Relaxed structures: CsSnSb

Films of CsSnSb with (11-20) faces were cut to different thicknesses. Each has the bulk's composition, and bare surfaces. Indices refer to the conventional cell of the ordered crystal (P63mc). The in-plane lattice was held at the bulk's, and all atoms relaxed.

The (11-20) surface of CsSnSb (P63mc), 4.5 Å film, relaxed in HSE06 (VASP):
12
Lattice="14.3299 0 0 0 7.7704 0 0 0 15.2385" pbc="T T F"
Cs 0.075 1.388 5.884
Cs 7.24 6.382 5.884
Sb 9.7 1.424 6.675
Sb 2.535 6.347 6.675
Sn 11.457 3.399 7.558
Sn 4.292 4.372 7.558
Sn 4.292 0.486 7.68
Sn 11.457 7.284 7.68
Sb 2.535 2.462 8.563
Sb 9.7 5.309 8.563
Cs 7.24 2.497 9.355
Cs 0.075 5.273 9.355

The (11-20) surface of CsSnSb (P63mc), 4.5 Å film, relaxed in PBEsol (VASP):
12
Lattice="13.9142 0 0 0 7.7544 0 0 0 15.2385" pbc="T T F"
Cs 0.06 1.364 5.87
Cs 7.017 6.391 5.87
Sb 9.384 1.403 6.734
Sb 2.427 6.352 6.734
Sn 11.173 3.374 7.557
Sn 4.215 4.381 7.557
Sn 4.215 0.503 7.682
Sn 11.173 7.251 7.682
Sb 2.427 2.475 8.504
Sb 9.384 5.28 8.504
Cs 7.017 2.513 9.369
Cs 0.06 5.241 9.369

The (11-20) surface of CsSnSb (P63mc), 4.5 Å film, relaxed in r2SCAN (VASP):
12
Lattice="14.2751 0 0 0 7.818 0 0 0 15.2385" pbc="T T F"
Cs 0.062 1.386 5.831
Cs 7.2 6.432 5.831
Sb 9.654 1.427 6.734
Sb 2.516 6.391 6.734
Sn 11.435 3.413 7.558
Sn 4.298 4.405 7.558
Sn 4.298 0.496 7.68
Sn 11.435 7.322 7.68
Sb 2.516 2.482 8.505
Sb 9.654 5.336 8.505
Cs 7.2 2.523 9.407
Cs 0.062 5.295 9.407

The (11-20) surface of CsSnSb (P63mc), 6.7 Å film, relaxed in HSE06 (VASP):
18
Lattice="14.3299 0 0 0 7.7704 0 0 0 17.477" pbc="T T F"
Cs 0.294 1.77 5.658
Cs 7.458 6.001 5.658
Sb 10.49 0.878 6.354
Sb 3.325 6.892 6.354
Sn 11.406 3.427 7.246
Sn 4.241 4.343 7.246
Sn 3.154 0.427 8.738
Cs 6.933 1.866 8.738
Sb 2.068 3.048 8.738
Sb 9.233 4.722 8.738
Cs 14.098 5.905 8.738
Sn 10.319 7.344 8.738
Sn 11.406 3.427 10.231
Sn 4.241 4.343 10.231
Sb 10.49 0.878 11.123
Sb 3.325 6.892 11.123
Cs 0.294 1.77 11.819
Cs 7.458 6.001 11.819

The (11-20) surface of CsSnSb (P63mc), 6.7 Å film, relaxed in PBEsol (VASP):
18
Lattice="13.9142 0 0 0 7.7544 0 0 0 17.477" pbc="T T F"
Cs 0.258 1.705 5.705
Cs 7.215 6.05 5.705
Sb 10.192 0.92 6.354
Sb 3.234 6.834 6.354
Sn 11.079 3.475 7.242
Sn 4.122 4.28 7.242
Sn 3.112 0.414 8.738
Cs 6.782 1.852 8.738
Sb 1.943 3.015 8.738
Sb 8.9 4.74 8.738
Cs 13.739 5.902 8.738
Sn 10.069 7.34 8.738
Sn 11.079 3.475 10.235
Sn 4.122 4.28 10.235
Sb 10.192 0.92 11.123
Sb 3.234 6.834 11.123
Cs 0.258 1.705 11.772
Cs 7.215 6.05 11.772

The (11-20) surface of CsSnSb (P63mc), 6.7 Å film, relaxed in r2SCAN (VASP):
18
Lattice="14.2751 0 0 0 7.818 0 0 0 17.477" pbc="T T F"
Cs 0.29 1.775 5.644
Cs 7.428 6.043 5.644
Sb 10.452 0.892 6.352
Sb 3.314 6.926 6.352
Sn 11.368 3.453 7.238
Sn 4.231 4.365 7.238
Sn 3.144 0.435 8.738
Cs 6.898 1.843 8.738
Sb 2.054 3.074 8.738
Sb 9.192 4.744 8.738
Cs 14.035 5.975 8.738
Sn 10.282 7.383 8.738
Sn 11.368 3.453 10.239
Sn 4.231 4.365 10.239
Sb 10.452 0.892 11.125
Sb 3.314 6.926 11.125
Cs 0.29 1.775 11.833
Cs 7.428 6.043 11.833

The (11-20) surface of CsSnSb (P63mc), 9.0 Å film, relaxed in HSE06 (VASP):
24
Lattice="14.3299 0 0 0 7.7704 0 0 0 19.7154" pbc="T T F"
Cs 0.272 0.991 5.728
Cs 7.437 6.78 5.728
Sn 3.224 3.624 6.192
Sn 10.389 4.147 6.192
Sb 10.486 1.416 6.334
Sb 3.321 6.355 6.334
Cs 7.177 2.596 8.538
Cs 0.012 5.175 8.538
Sb 2.789 2.384 8.733
Sb 9.954 5.387 8.733
Sn 11.352 0.195 8.782
Sn 4.187 7.575 8.782
Sn 4.187 3.69 10.933
Sn 11.352 4.08 10.933
Sb 9.954 1.501 10.982
Sb 2.789 6.269 10.982
Cs 0.012 1.29 11.178
Cs 7.177 6.481 11.178
Sb 3.321 2.469 13.381
Sb 10.486 5.301 13.381
Sn 10.389 0.262 13.524
Sn 3.224 7.509 13.524
Cs 7.437 2.895 13.988
Cs 0.272 4.876 13.988

The (11-20) surface of CsSnSb (P63mc), 9.0 Å film, relaxed in PBEsol (VASP):
24
Lattice="13.9142 0 0 0 7.7544 0 0 0 19.7154" pbc="T T F"
Cs 0.298 0.986 5.842
Cs 7.255 6.768 5.842
Sn 3.196 3.58 6.211
Sn 10.153 4.174 6.211
Sb 10.225 1.432 6.345
Sb 3.267 6.323 6.345
Cs 6.927 2.603 8.479
Cs 13.884 5.152 8.479
Sb 2.63 2.371 8.749
Sb 9.587 5.383 8.749
Sn 11.002 0.19 8.801
Sn 4.045 7.565 8.801
Sn 4.045 3.687 10.915
Sn 11.002 4.067 10.915
Sb 9.587 1.506 10.966
Sb 2.63 6.249 10.966
Cs 13.884 1.275 11.237
Cs 6.927 6.48 11.237
Sb 3.267 2.445 13.37
Sb 10.225 5.309 13.37
Sn 10.153 0.297 13.505
Sn 3.196 7.457 13.505
Cs 7.255 2.891 13.873
Cs 0.298 4.863 13.873

The (11-20) surface of CsSnSb (P63mc), 9.0 Å film, relaxed in r2SCAN (VASP):
24
Lattice="14.2751 0 0 0 7.818 0 0 0 19.7154" pbc="T T F"
Cs 0.307 0.982 5.759
Cs 7.444 6.836 5.759
Sn 3.294 3.602 6.202
Sn 10.432 4.216 6.202
Sb 10.509 1.471 6.334
Sb 3.371 6.347 6.334
Cs 7.081 2.638 8.442
Cs 14.219 5.18 8.442
Sb 2.707 2.378 8.742
Sb 9.845 5.44 8.742
Sn 11.267 0.2 8.798
Sn 4.13 7.618 8.798
Sn 4.13 3.709 10.918
Sn 11.267 4.109 10.918
Sb 9.845 1.531 10.974
Sb 2.707 6.287 10.974
Cs 14.219 1.271 11.273
Cs 7.081 6.547 11.273
Sb 3.371 2.438 13.381
Sb 10.509 5.38 13.381
Sn 10.432 0.307 13.513
Sn 3.294 7.511 13.513
Cs 7.444 2.927 13.957
Cs 0.307 4.89 13.957
